Relaxed structures from a DFT study of an adlayer of atomic H on Mo(321)

They can include metastable forms and reference structures, such as a clean host or a free molecule. Learned potentials proposed many of the starting structures, and made any amorphous part.

A slab (H9Mo66), relaxed in rev-vdW-DF2 with the first 30 atoms held:
75
Lattice="9.9571 0 0 -1.9914 11.1768 0 0 0 22.5" pbc="T T F"
Mo 0 0 6
Mo 7.966 1.863 6
Mo 5.974 3.726 6
Mo 3.983 5.588 6
Mo 1.991 7.451 6
Mo 0 9.314 6
Mo 2.987 0.532 6.841
Mo 0.996 2.395 6.841
Mo 8.961 4.258 6.841
Mo 6.97 6.121 6.841
Mo 4.978 7.983 6.841
Mo 2.987 9.846 6.841
Mo 5.974 1.065 7.683
Mo 3.983 2.927 7.683
Mo 1.991 4.79 7.683
Mo 0 6.653 7.683
Mo 7.966 8.516 7.683
Mo 5.974 10.379 7.683
Mo 8.961 1.597 8.525
Mo 6.97 3.46 8.525
Mo 4.978 5.322 8.525
Mo 2.987 7.185 8.525
Mo 0.996 9.048 8.525
Mo -0.996 10.911 8.525
Mo 3.983 0.266 9.366
Mo 1.991 2.129 9.366
Mo 0 3.992 9.366
Mo 7.966 5.854 9.366
Mo 5.974 7.717 9.366
Mo 3.983 9.58 9.366
Mo 6.995 0.792 10.225
Mo 4.994 2.66 10.217
Mo 3.003 4.523 10.215
Mo 1.005 6.393 10.221
Mo -0.978 8.256 10.219
Mo 6.992 10.122 10.226
Mo 0.042 1.318 11.07
Mo 8.005 3.178 11.06
Mo 6.008 5.04 11.054
Mo 4.011 6.897 11.062
Mo 2.027 8.758 11.067
Mo 0.045 10.63 11.07
Mo 3.003 1.867 11.884
Mo 1.007 3.726 11.88
Mo -0.991 5.593 11.876
Mo 6.986 7.443 11.864
Mo 5.014 9.293 11.894
Mo 3.021 11.166 11.908
Mo 5.982 2.355 12.749
Mo 7.946 0.506 12.798
Mo 3.964 4.209 12.787
Mo 1.983 6.064 12.76
Mo -0.02 7.924 12.799
Mo 7.959 9.79 12.774
Mo 1 1.109 13.508
Mo 8.958 3.001 13.477
Mo 6.969 4.794 13.473
Mo 4.96 6.675 13.468
Mo 2.954 8.488 13.52
Mo 0.989 10.421 13.508
Mo 5.922 8.954 14.233
H 9.1 1.239 14.264
Mo 3.936 1.589 14.32
Mo 1.946 3.455 14.331
H 5.109 4.919 14.275
Mo -0.041 5.31 14.33
Mo 7.944 7.137 14.305
H 1.13 8.657 14.3
H -0.847 10.521 14.271
Mo 3.892 10.91 14.264
H 4.132 9.188 15.128
H 5.093 0.793 15.6
H 3.014 2.568 15.636
H 1.022 4.454 15.642
H -0.964 6.307 15.657

A slab (H9Mo66), relaxed in rev-vdW-DF2 with the first 30 atoms held:
75
Lattice="9.9571 0 0 -1.9914 11.1768 0 0 0 22.5" pbc="T T F"
Mo 0 0 6
Mo 7.966 1.863 6
Mo 5.974 3.726 6
Mo 3.983 5.588 6
Mo 1.991 7.451 6
Mo 0 9.314 6
Mo 2.987 0.532 6.841
Mo 0.996 2.395 6.841
Mo 8.961 4.258 6.841
Mo 6.97 6.121 6.841
Mo 4.978 7.983 6.841
Mo 2.987 9.846 6.841
Mo 5.974 1.065 7.683
Mo 3.983 2.927 7.683
Mo 1.991 4.79 7.683
Mo 0 6.653 7.683
Mo 7.966 8.516 7.683
Mo 5.974 10.379 7.683
Mo 8.961 1.597 8.525
Mo 6.97 3.46 8.525
Mo 4.978 5.322 8.525
Mo 2.987 7.185 8.525
Mo 0.996 9.048 8.525
Mo -0.996 10.911 8.525
Mo 3.983 0.266 9.366
Mo 1.991 2.129 9.366
Mo 0 3.992 9.366
Mo 7.966 5.854 9.366
Mo 5.974 7.717 9.366
Mo 3.983 9.58 9.366
Mo 6.989 0.803 10.227
Mo 5.001 2.663 10.222
Mo 3.003 4.529 10.215
Mo 1.009 6.396 10.212
Mo -0.984 8.259 10.217
Mo 6.987 10.119 10.224
Mo 0.041 1.318 11.074
Mo 8.006 3.181 11.07
Mo 6.011 5.042 11.061
Mo 4.014 6.904 11.056
Mo 2.023 8.765 11.057
Mo 0.035 10.629 11.066
Mo 4.993 0.003 11.873
Mo 3 1.874 11.879
Mo 1.003 3.739 11.877
Mo -0.994 5.594 11.88
Mo 6.973 7.454 11.873
Mo 4.986 9.309 11.877
Mo 7.928 0.477 12.783
Mo 5.938 2.365 12.79
Mo 3.967 4.229 12.76
Mo 1.979 6.077 12.765
Mo -0.011 7.92 12.761
Mo 7.935 9.782 12.79
Mo 0.995 1.101 13.499
Mo 8.967 2.967 13.5
Mo 6.965 4.868 13.479
Mo 4.961 6.697 13.457
Mo 2.959 8.556 13.456
Mo 0.984 10.384 13.468
H 9.103 1.204 14.263
Mo 3.929 1.599 14.312
H 7.108 3.1 14.253
Mo 1.953 3.472 14.314
Mo -0.029 5.327 14.323
Mo 7.924 7.158 14.333
Mo 5.916 9.004 14.328
H -0.847 10.505 14.265
Mo 3.913 10.873 14.319
H 4.979 0.695 15.62
H 3.05 2.629 15.619
H 1.04 4.463 15.632
H -0.931 6.335 15.641
H 6.97 8.128 15.644
H 4.996 10.015 15.628

A slab (H9Mo66), relaxed in rev-vdW-DF2 with the first 30 atoms held:
75
Lattice="9.9571 0 0 -1.9914 11.1768 0 0 0 22.5" pbc="T T F"
Mo 0 0 6
Mo 7.966 1.863 6
Mo 5.974 3.726 6
Mo 3.983 5.588 6
Mo 1.991 7.451 6
Mo 0 9.314 6
Mo 2.987 0.532 6.841
Mo 0.996 2.395 6.841
Mo 8.961 4.258 6.841
Mo 6.97 6.121 6.841
Mo 4.978 7.983 6.841
Mo 2.987 9.846 6.841
Mo 5.974 1.065 7.683
Mo 3.983 2.927 7.683
Mo 1.991 4.79 7.683
Mo 0 6.653 7.683
Mo 7.966 8.516 7.683
Mo 5.974 10.379 7.683
Mo 8.961 1.597 8.525
Mo 6.97 3.46 8.525
Mo 4.978 5.322 8.525
Mo 2.987 7.185 8.525
Mo 0.996 9.048 8.525
Mo -0.996 10.911 8.525
Mo 3.983 0.266 9.366
Mo 1.991 2.129 9.366
Mo 0 3.992 9.366
Mo 7.966 5.854 9.366
Mo 5.974 7.717 9.366
Mo 3.983 9.58 9.366
Mo 6.987 0.8 10.217
Mo 4.993 2.656 10.223
Mo 3.002 4.522 10.223
Mo 1.009 6.386 10.225
Mo -0.981 8.254 10.22
Mo 6.994 10.118 10.215
Mo 0.039 1.317 11.06
Mo 8.002 3.176 11.061
Mo 6.009 5.037 11.063
Mo 4.015 6.896 11.063
Mo 2.032 8.762 11.069
Mo 0.043 10.632 11.066
Mo 3.002 1.855 11.891
Mo 1.009 3.723 11.873
Mo -0.991 5.587 11.884
Mo 6.976 7.454 11.86
Mo 5.013 9.296 11.89
Mo 3.019 11.156 11.91
Mo 7.972 0.485 12.752
Mo 5.971 2.336 12.782
Mo 3.959 4.195 12.779
Mo 1.957 6.058 12.786
Mo -0.034 7.929 12.777
Mo 7.949 9.816 12.782
Mo 0.987 1.138 13.484
Mo 8.955 2.942 13.477
Mo 6.972 4.829 13.501
Mo 4.965 6.667 13.494
Mo 2.961 8.536 13.507
Mo 0.982 10.408 13.511
Mo 5.936 9.009 14.227
Mo 3.935 1.568 14.332
H 7.111 3.066 14.273
Mo 1.93 3.426 14.334
H 5.112 4.911 14.271
Mo -0.065 5.306 14.33
H 3.118 6.778 14.284
Mo 7.936 7.148 14.304
H 1.126 8.653 14.284
H -0.865 10.551 14.27
Mo 3.916 10.883 14.263
H 5.036 0.694 15.618
H 3.04 2.584 15.639
H 0.988 4.419 15.636
H -0.919 6.37 15.645

A slab (H9Mo66), relaxed in rev-vdW-DF2 with the first 30 atoms held:
75
Lattice="9.9571 0 0 -1.9914 11.1768 0 0 0 22.5" pbc="T T F"
Mo 0 0 6
Mo 7.966 1.863 6
Mo 5.974 3.726 6
Mo 3.983 5.588 6
Mo 1.991 7.451 6
Mo 0 9.314 6
Mo 2.987 0.532 6.841
Mo 0.996 2.395 6.841
Mo 8.961 4.258 6.841
Mo 6.97 6.121 6.841
Mo 4.978 7.983 6.841
Mo 2.987 9.846 6.841
Mo 5.974 1.065 7.683
Mo 3.983 2.927 7.683
Mo 1.991 4.79 7.683
Mo 0 6.653 7.683
Mo 7.966 8.516 7.683
Mo 5.974 10.379 7.683
Mo 8.961 1.597 8.525
Mo 6.97 3.46 8.525
Mo 4.978 5.322 8.525
Mo 2.987 7.185 8.525
Mo 0.996 9.048 8.525
Mo -0.996 10.911 8.525
Mo 3.983 0.266 9.366
Mo 1.991 2.129 9.366
Mo 0 3.992 9.366
Mo 7.966 5.854 9.366
Mo 5.974 7.717 9.366
Mo 3.983 9.58 9.366
Mo 6.987 0.795 10.226
Mo 5 2.66 10.221
Mo 2.999 4.526 10.215
Mo 1.008 6.392 10.218
Mo -0.981 8.258 10.215
Mo 6.989 10.121 10.222
Mo 0.042 1.318 11.07
Mo 8.003 3.18 11.068
Mo 6.008 5.038 11.057
Mo 4.015 6.896 11.062
Mo 2.031 8.768 11.066
Mo 0.036 10.628 11.064
Mo 6.983 7.448 11.848
Mo 4.997 0.002 11.877
Mo 3.001 1.864 11.881
Mo 1.003 3.731 11.878
Mo -0.997 5.596 11.884
Mo 5.006 9.29 11.914
Mo 7.946 0.489 12.769
Mo 5.946 2.357 12.792
Mo 3.969 4.197 12.755
Mo 1.963 6.075 12.784
Mo -0.013 7.928 12.764
Mo 7.946 9.782 12.784
Mo 0.999 1.114 13.506
Mo 8.967 2.966 13.499
Mo 6.959 4.861 13.478
Mo 4.959 6.658 13.471
Mo 2.947 8.572 13.488
Mo 0.985 10.384 13.475
H 9.103 1.203 14.258
Mo 3.937 1.588 14.319
H 7.1 3.098 14.259
Mo 1.941 3.454 14.325
Mo -0.045 5.321 14.332
H 3.112 6.794 14.264
Mo 7.942 7.145 14.308
Mo 5.915 8.991 14.26
H -0.851 10.517 14.27
Mo 3.911 10.875 14.321
H 4.969 0.667 15.632
H 3.066 2.636 15.622
H 1.014 4.447 15.637
H 5.067 10.04 15.59
H -0.93 6.352 15.658

A slab (H12Mo66), relaxed in rev-vdW-DF2 with the first 30 atoms held:
78
Lattice="9.9571 0 0 -1.9914 11.1768 0 0 0 22.5" pbc="T T F"
Mo 0 0 6
Mo 7.966 1.863 6
Mo 5.974 3.726 6
Mo 3.983 5.588 6
Mo 1.991 7.451 6
Mo 0 9.314 6
Mo 2.987 0.532 6.841
Mo 0.996 2.395 6.841
Mo 8.961 4.258 6.841
Mo 6.97 6.121 6.841
Mo 4.978 7.983 6.841
Mo 2.987 9.846 6.841
Mo 5.974 1.065 7.683
Mo 3.983 2.927 7.683
Mo 1.991 4.79 7.683
Mo 0 6.653 7.683
Mo 7.966 8.516 7.683
Mo 5.974 10.379 7.683
Mo 8.961 1.597 8.525
Mo 6.97 3.46 8.525
Mo 4.978 5.322 8.525
Mo 2.987 7.185 8.525
Mo 0.996 9.048 8.525
Mo -0.996 10.911 8.525
Mo 3.983 0.266 9.366
Mo 1.991 2.129 9.366
Mo 0 3.992 9.366
Mo 7.966 5.854 9.366
Mo 5.974 7.717 9.366
Mo 3.983 9.58 9.366
Mo 6.986 0.803 10.22
Mo 4.994 2.665 10.22
Mo 3.003 4.528 10.221
Mo 1.011 6.391 10.22
Mo -0.98 8.254 10.221
Mo 6.986 10.116 10.22
Mo 0.036 1.317 11.064
Mo 8.002 3.18 11.065
Mo 6.01 5.043 11.064
Mo 4.019 6.906 11.065
Mo 2.027 8.768 11.064
Mo 0.036 10.631 11.065
Mo 2.996 1.859 11.875
Mo 1.004 3.722 11.874
Mo -0.987 5.585 11.875
Mo 6.978 7.448 11.875
Mo 4.987 9.311 11.875
Mo 2.995 11.173 11.875
Mo 7.931 0.465 12.771
Mo 5.94 2.328 12.771
Mo 3.948 4.19 12.771
Mo 1.957 6.054 12.771
Mo -0.034 7.916 12.771
Mo 7.931 9.78 12.771
Mo 0.989 1.104 13.503
Mo 8.953 2.966 13.503
Mo 6.963 4.829 13.503
Mo 4.971 6.692 13.503
Mo 2.98 8.555 13.503
Mo 0.988 10.417 13.503
H 9.09 1.195 14.256
Mo 3.919 1.565 14.332
H 7.098 3.057 14.258
Mo 1.926 3.427 14.332
H 5.107 4.921 14.256
Mo -0.064 5.29 14.332
H 3.115 6.783 14.257
Mo 7.9 7.153 14.332
H 1.124 8.646 14.256
Mo 5.91 9.016 14.332
H -0.867 10.509 14.258
Mo 3.918 10.878 14.332
H 5.034 0.743 15.638
H 3.049 2.612 15.636
H 1.051 4.469 15.638
H -0.934 6.337 15.636
H 7.025 8.195 15.637
H 5.041 10.064 15.636

A slab (H12Mo66), relaxed in rev-vdW-DF2 with the first 30 atoms held:
78
Lattice="9.9571 0 0 -1.9914 11.1768 0 0 0 22.5" pbc="T T F"
Mo 0 0 6
Mo 7.966 1.863 6
Mo 5.974 3.726 6
Mo 3.983 5.588 6
Mo 1.991 7.451 6
Mo 0 9.314 6
Mo 2.987 0.532 6.841
Mo 0.996 2.395 6.841
Mo 8.961 4.258 6.841
Mo 6.97 6.121 6.841
Mo 4.978 7.983 6.841
Mo 2.987 9.846 6.841
Mo 5.974 1.065 7.683
Mo 3.983 2.927 7.683
Mo 1.991 4.79 7.683
Mo 0 6.653 7.683
Mo 7.966 8.516 7.683
Mo 5.974 10.379 7.683
Mo 8.961 1.597 8.525
Mo 6.97 3.46 8.525
Mo 4.978 5.322 8.525
Mo 2.987 7.185 8.525
Mo 0.996 9.048 8.525
Mo -0.996 10.911 8.525
Mo 3.983 0.266 9.366
Mo 1.991 2.129 9.366
Mo 0 3.992 9.366
Mo 7.966 5.854 9.366
Mo 5.974 7.717 9.366
Mo 3.983 9.58 9.366
Mo 6.99 0.803 10.221
Mo 4.996 2.661 10.219
Mo 3.003 4.526 10.219
Mo 1.011 6.388 10.22
Mo -0.981 8.254 10.22
Mo 6.988 10.119 10.221
Mo 0.037 1.317 11.065
Mo 8.004 3.18 11.062
Mo 6.012 5.049 11.061
Mo 4.014 6.903 11.061
Mo 2.023 8.759 11.061
Mo 0.042 10.63 11.067
Mo 3.001 1.861 11.876
Mo 1.008 3.72 11.876
Mo -0.986 5.588 11.877
Mo 6.98 7.454 11.878
Mo 4.984 9.304 11.864
Mo 3.014 11.162 11.902
Mo 7.932 0.462 12.777
Mo 5.959 2.346 12.761
Mo 3.955 4.189 12.768
Mo 1.962 6.054 12.777
Mo -0.03 7.921 12.77
Mo 7.945 9.783 12.77
Mo 0.986 1.108 13.508
Mo 8.961 2.968 13.501
Mo 6.973 4.823 13.498
Mo 4.978 6.663 13.493
Mo 2.972 8.522 13.541
Mo 0.98 10.413 13.506
H 9.092 1.194 14.258
Mo 3.915 1.567 14.326
H 7.107 3.059 14.259
Mo 1.925 3.423 14.335
H 5.109 4.908 14.263
Mo -0.057 5.302 14.33
H 3.114 6.75 14.27
Mo 7.9 7.167 14.328
H 1.123 8.639 14.268
Mo 5.901 8.977 14.315
H -0.864 10.519 14.271
Mo 3.898 10.893 14.279
H 4.1 9.206 15.183
H 5.103 0.808 15.603
H 3.056 2.607 15.637
H 1.017 4.434 15.643
H -0.92 6.369 15.627
H 7.065 8.248 15.633

A slab (H12Mo66), relaxed in rev-vdW-DF2 with the first 30 atoms held:
78
Lattice="9.9571 0 0 -1.9914 11.1768 0 0 0 22.5" pbc="T T F"
Mo 0 0 6
Mo 7.966 1.863 6
Mo 5.974 3.726 6
Mo 3.983 5.588 6
Mo 1.991 7.451 6
Mo 0 9.314 6
Mo 2.987 0.532 6.841
Mo 0.996 2.395 6.841
Mo 8.961 4.258 6.841
Mo 6.97 6.121 6.841
Mo 4.978 7.983 6.841
Mo 2.987 9.846 6.841
Mo 5.974 1.065 7.683
Mo 3.983 2.927 7.683
Mo 1.991 4.79 7.683
Mo 0 6.653 7.683
Mo 7.966 8.516 7.683
Mo 5.974 10.379 7.683
Mo 8.961 1.597 8.525
Mo 6.97 3.46 8.525
Mo 4.978 5.322 8.525
Mo 2.987 7.185 8.525
Mo 0.996 9.048 8.525
Mo -0.996 10.911 8.525
Mo 3.983 0.266 9.366
Mo 1.991 2.129 9.366
Mo 0 3.992 9.366
Mo 7.966 5.854 9.366
Mo 5.974 7.717 9.366
Mo 3.983 9.58 9.366
Mo 6.986 0.802 10.213
Mo 4.99 2.672 10.219
Mo 2.997 4.531 10.22
Mo 1.013 6.391 10.22
Mo -0.978 8.252 10.223
Mo 6.986 10.113 10.223
Mo 0.033 1.319 11.061
Mo 7.998 3.178 11.065
Mo 6.001 5.046 11.053
Mo 4.019 6.905 11.069
Mo 2.029 8.771 11.067
Mo 0.036 10.632 11.065
Mo 4.986 0.004 11.871
Mo 2.988 1.863 11.871
Mo 1 3.72 11.882
Mo -0.985 5.587 11.874
Mo 6.979 7.443 11.885
Mo 4.989 9.316 11.878
Mo 5.946 2.331 12.745
Mo 7.928 0.493 12.779
Mo 3.956 4.195 12.776
Mo 1.968 6.073 12.774
Mo -0.026 7.924 12.773
Mo 7.933 9.785 12.769
Mo 0.989 1.108 13.504
Mo 8.947 2.963 13.491
Mo 6.951 4.809 13.506
Mo 4.983 6.692 13.514
Mo 2.983 8.554 13.501
Mo 0.993 10.421 13.502
H 9.088 1.2 14.269
Mo 3.924 1.578 14.322
Mo 1.942 3.45 14.326
H 5.119 4.918 14.277
Mo -0.084 5.298 14.335
H 3.128 6.787 14.262
Mo 7.895 7.187 14.332
H 1.135 8.658 14.264
Mo 5.909 9.035 14.333
H -0.857 10.518 14.258
Mo 3.927 10.907 14.325
H 8.237 4.095 14.865
H 5.071 0.802 15.624
H 3.041 2.607 15.632
H 1.125 4.57 15.607
H -0.855 6.443 15.611
H 7.057 8.247 15.636
H 5.006 10.05 15.639

A slab (H12Mo66), relaxed in rev-vdW-DF2 with the first 30 atoms held:
78
Lattice="9.9571 0 0 -1.9914 11.1768 0 0 0 22.5" pbc="T T F"
Mo 0 0 6
Mo 7.966 1.863 6
Mo 5.974 3.726 6
Mo 3.983 5.588 6
Mo 1.991 7.451 6
Mo 0 9.314 6
Mo 2.987 0.532 6.841
Mo 0.996 2.395 6.841
Mo 8.961 4.258 6.841
Mo 6.97 6.121 6.841
Mo 4.978 7.983 6.841
Mo 2.987 9.846 6.841
Mo 5.974 1.065 7.683
Mo 3.983 2.927 7.683
Mo 1.991 4.79 7.683
Mo 0 6.653 7.683
Mo 7.966 8.516 7.683
Mo 5.974 10.379 7.683
Mo 8.961 1.597 8.525
Mo 6.97 3.46 8.525
Mo 4.978 5.322 8.525
Mo 2.987 7.185 8.525
Mo 0.996 9.048 8.525
Mo -0.996 10.911 8.525
Mo 3.983 0.266 9.366
Mo 1.991 2.129 9.366
Mo 0 3.992 9.366
Mo 7.966 5.854 9.366
Mo 5.974 7.717 9.366
Mo 3.983 9.58 9.366
Mo 6.991 0.799 10.22
Mo 4.995 2.659 10.217
Mo 3.003 4.524 10.219
Mo 1.012 6.388 10.22
Mo -0.977 8.257 10.22
Mo 6.992 10.12 10.224
Mo 0.038 1.317 11.062
Mo 8.006 3.185 11.058
Mo 6.009 5.046 11.057
Mo 4.012 6.895 11.062
Mo 2.03 8.76 11.068
Mo 0.043 10.631 11.07
Mo 3.003 1.859 11.876
Mo 1.01 3.722 11.877
Mo -0.981 5.592 11.878
Mo 6.981 7.445 11.864
Mo 5.003 9.294 11.894
Mo 3.018 11.166 11.903
Mo 7.949 0.477 12.776
Mo 5.965 2.347 12.754
Mo 3.961 4.189 12.772
Mo 1.969 6.06 12.775
Mo -0.012 7.924 12.77
Mo 7.946 9.776 12.782
Mo 0.99 1.11 13.506
Mo 8.971 2.963 13.497
Mo 6.98 4.797 13.488
Mo 4.971 6.625 13.525
Mo 2.964 8.524 13.542
Mo 0.978 10.42 13.512
H 9.098 1.196 14.264
Mo 3.905 1.568 14.326
H 7.107 3.047 14.261
Mo 1.933 3.434 14.333
H 5.108 4.871 14.276
Mo -0.05 5.307 14.325
H 3.118 6.745 14.276
Mo 7.901 7.119 14.311
H 1.129 8.653 14.283
Mo 5.889 8.982 14.257
H -0.862 10.518 14.274
Mo 3.896 10.913 14.273
H 6.117 7.334 15.193
H 4.136 9.242 15.178
H 5.12 0.834 15.595
H 3.007 2.562 15.647
H 1.039 4.465 15.639
H -0.88 6.404 15.623

A slab (H15Mo66), relaxed in rev-vdW-DF2 with the first 30 atoms held:
81
Lattice="9.9571 0 0 -1.9914 11.1768 0 0 0 22.5" pbc="T T F"
Mo 0 0 6
Mo 7.966 1.863 6
Mo 5.974 3.726 6
Mo 3.983 5.588 6
Mo 1.991 7.451 6
Mo 0 9.314 6
Mo 2.987 0.532 6.841
Mo 0.996 2.395 6.841
Mo 8.961 4.258 6.841
Mo 6.97 6.121 6.841
Mo 4.978 7.983 6.841
Mo 2.987 9.846 6.841
Mo 5.974 1.065 7.683
Mo 3.983 2.927 7.683
Mo 1.991 4.79 7.683
Mo 0 6.653 7.683
Mo 7.966 8.516 7.683
Mo 5.974 10.379 7.683
Mo 8.961 1.597 8.525
Mo 6.97 3.46 8.525
Mo 4.978 5.322 8.525
Mo 2.987 7.185 8.525
Mo 0.996 9.048 8.525
Mo -0.996 10.911 8.525
Mo 3.983 0.266 9.366
Mo 1.991 2.129 9.366
Mo 0 3.992 9.366
Mo 7.966 5.854 9.366
Mo 5.974 7.717 9.366
Mo 3.983 9.58 9.366
Mo 6.987 0.794 10.209
Mo 4.989 2.664 10.207
Mo 2.999 4.531 10.214
Mo 1.015 6.395 10.225
Mo -0.969 8.25 10.229
Mo 6.995 10.107 10.218
Mo 0.036 1.312 11.058
Mo 7.995 3.173 11.052
Mo 6.011 5.034 11.062
Mo 4.022 6.895 11.061
Mo 2.038 8.763 11.066
Mo 0.041 10.629 11.067
Mo 5.002 0.006 11.87
Mo 3.006 1.863 11.872
Mo 0.995 3.728 11.861
Mo -0.977 5.573 11.913
Mo 6.994 7.433 11.904
Mo 5.013 9.3 11.893
Mo 7.958 0.479 12.754
Mo 5.958 2.336 12.753
Mo 3.977 4.194 12.76
Mo 1.999 6.073 12.78
Mo 0.017 7.946 12.777
Mo 7.97 9.801 12.792
Mo 1.033 1.074 13.485
Mo 8.951 2.879 13.521
Mo 6.92 4.735 13.528
Mo 3.004 8.574 13.502
Mo 1.038 10.431 13.497
Mo 4.959 6.665 13.552
H 9.108 1.13 14.261
Mo 3.931 1.591 14.335
H 7.086 2.981 14.282
Mo 1.968 3.392 14.292
H 5.08 4.892 14.299
Mo -0.101 5.273 14.306
H 3.167 6.849 14.299
Mo 7.857 7.14 14.31
H 1.201 8.706 14.279
Mo 5.865 9.048 14.276
H -0.762 10.544 14.283
Mo 3.938 10.907 14.327
H 1.729 5.316 14.725
H -0.237 7.169 14.685
H 7.76 9.026 14.695
H 0.093 3.546 15.089
H 8.038 5.399 15.077
H 6.066 7.303 15.127
H 5.073 0.788 15.639
H 3.058 2.632 15.649
H 5.062 10.087 15.623

A slab (H15Mo66), relaxed in rev-vdW-DF2 with the first 30 atoms held:
81
Lattice="9.9571 0 0 -1.9914 11.1768 0 0 0 22.5" pbc="T T F"
Mo 0 0 6
Mo 7.966 1.863 6
Mo 5.974 3.726 6
Mo 3.983 5.588 6
Mo 1.991 7.451 6
Mo 0 9.314 6
Mo 2.987 0.532 6.841
Mo 0.996 2.395 6.841
Mo 8.961 4.258 6.841
Mo 6.97 6.121 6.841
Mo 4.978 7.983 6.841
Mo 2.987 9.846 6.841
Mo 5.974 1.065 7.683
Mo 3.983 2.927 7.683
Mo 1.991 4.79 7.683
Mo 0 6.653 7.683
Mo 7.966 8.516 7.683
Mo 5.974 10.379 7.683
Mo 8.961 1.597 8.525
Mo 6.97 3.46 8.525
Mo 4.978 5.322 8.525
Mo 2.987 7.185 8.525
Mo 0.996 9.048 8.525
Mo -0.996 10.911 8.525
Mo 3.983 0.266 9.366
Mo 1.991 2.129 9.366
Mo 0 3.992 9.366
Mo 7.966 5.854 9.366
Mo 5.974 7.717 9.366
Mo 3.983 9.58 9.366
Mo 6.991 0.793 10.209
Mo 4.99 2.66 10.206
Mo 2.999 4.53 10.213
Mo 1.016 6.393 10.225
Mo -0.968 8.251 10.23
Mo 6.999 10.109 10.221
Mo 7.997 3.172 11.048
Mo 0.037 1.312 11.059
Mo 6.014 5.039 11.056
Mo 4.019 6.895 11.062
Mo 2.035 8.755 11.064
Mo 0.047 10.627 11.069
Mo 3.01 1.865 11.871
Mo 0.998 3.726 11.862
Mo -0.974 5.575 11.911
Mo 6.995 7.437 11.903
Mo 5.011 9.294 11.893
Mo 3.025 11.173 11.895
Mo 5.972 2.351 12.742
Mo 7.957 0.475 12.762
Mo 3.981 4.191 12.756
Mo 2.004 6.071 12.786
Mo 0.02 7.946 12.778
Mo 7.974 9.804 12.788
Mo 1.027 1.076 13.485
Mo 8.958 2.882 13.521
Mo 6.931 4.735 13.522
Mo 4.967 6.629 13.537
Mo 2.996 8.548 13.54
Mo 1.03 10.431 13.499
H 9.109 1.127 14.264
Mo 3.921 1.591 14.329
H 7.091 2.983 14.275
Mo 1.964 3.389 14.299
H 5.083 4.873 14.299
Mo -0.091 5.271 14.307
H 3.171 6.812 14.3
Mo 7.861 7.133 14.306
H 1.195 8.705 14.292
Mo 5.848 9.014 14.277
H -0.772 10.546 14.283
Mo 3.919 10.931 14.272
H 1.733 5.318 14.735
H -0.24 7.169 14.689
H 7.732 9.03 14.655
H 0.096 3.547 15.097
H 8.047 5.394 15.075
H 6.068 7.282 15.126
H 4.125 9.244 15.181
H 5.141 0.858 15.6
H 3.027 2.588 15.658

A slab (H15Mo66), relaxed in rev-vdW-DF2 with the first 30 atoms held:
81
Lattice="9.9571 0 0 -1.9914 11.1768 0 0 0 22.5" pbc="T T F"
Mo 0 0 6
Mo 7.966 1.863 6
Mo 5.974 3.726 6
Mo 3.983 5.588 6
Mo 1.991 7.451 6
Mo 0 9.314 6
Mo 2.987 0.532 6.841
Mo 0.996 2.395 6.841
Mo 8.961 4.258 6.841
Mo 6.97 6.121 6.841
Mo 4.978 7.983 6.841
Mo 2.987 9.846 6.841
Mo 5.974 1.065 7.683
Mo 3.983 2.927 7.683
Mo 1.991 4.79 7.683
Mo 0 6.653 7.683
Mo 7.966 8.516 7.683
Mo 5.974 10.379 7.683
Mo 8.961 1.597 8.525
Mo 6.97 3.46 8.525
Mo 4.978 5.322 8.525
Mo 2.987 7.185 8.525
Mo 0.996 9.048 8.525
Mo -0.996 10.911 8.525
Mo 3.983 0.266 9.366
Mo 1.991 2.129 9.366
Mo 0 3.992 9.366
Mo 7.966 5.854 9.366
Mo 5.974 7.717 9.366
Mo 3.983 9.58 9.366
Mo 6.992 0.802 10.217
Mo 4.997 2.66 10.214
Mo 3.002 4.522 10.214
Mo 1.01 6.394 10.214
Mo -0.977 8.255 10.222
Mo 6.993 10.111 10.224
Mo 0.048 1.315 11.064
Mo 8 3.18 11.059
Mo 6.002 5.03 11.055
Mo 4.023 6.899 11.057
Mo 2.027 8.765 11.062
Mo 0.032 10.614 11.057
Mo 3.02 1.853 11.903
Mo 1.014 3.73 11.871
Mo -0.989 5.585 11.864
Mo 6.993 7.434 11.91
Mo 5 9.304 11.9
Mo 3.003 11.166 11.861
Mo 7.974 0.476 12.753
Mo 5.97 2.341 12.795
Mo 3.978 4.212 12.761
Mo 1.993 6.056 12.756
Mo 0.002 7.929 12.784
Mo 7.967 9.807 12.792
Mo 1.008 1.11 13.496
Mo 8.996 2.922 13.497
Mo 6.981 4.763 13.512
Mo 4.941 6.652 13.547
Mo 2.989 8.506 13.504
Mo 1.024 10.409 13.543
H 9.107 1.18 14.277
Mo 3.886 1.589 14.283
H 7.192 3.041 14.263
Mo 1.94 3.448 14.331
H 5.117 4.871 14.264
Mo -0.035 5.257 14.295
H 3.093 6.765 14.306
Mo 7.867 7.139 14.317
H 1.193 8.658 14.269
Mo 5.849 9.046 14.275
H -0.787 10.547 14.262
Mo 3.927 10.848 14.312
H 5.748 1.591 14.74
H -0.258 7.182 14.728
H 7.75 9.037 14.685
H 8.053 5.422 15.109
H 6.057 7.285 15.107
H 2.07 11.039 15.155
H 3.07 2.637 15.626
H 1.096 4.52 15.633
H 5.089 10.118 15.619
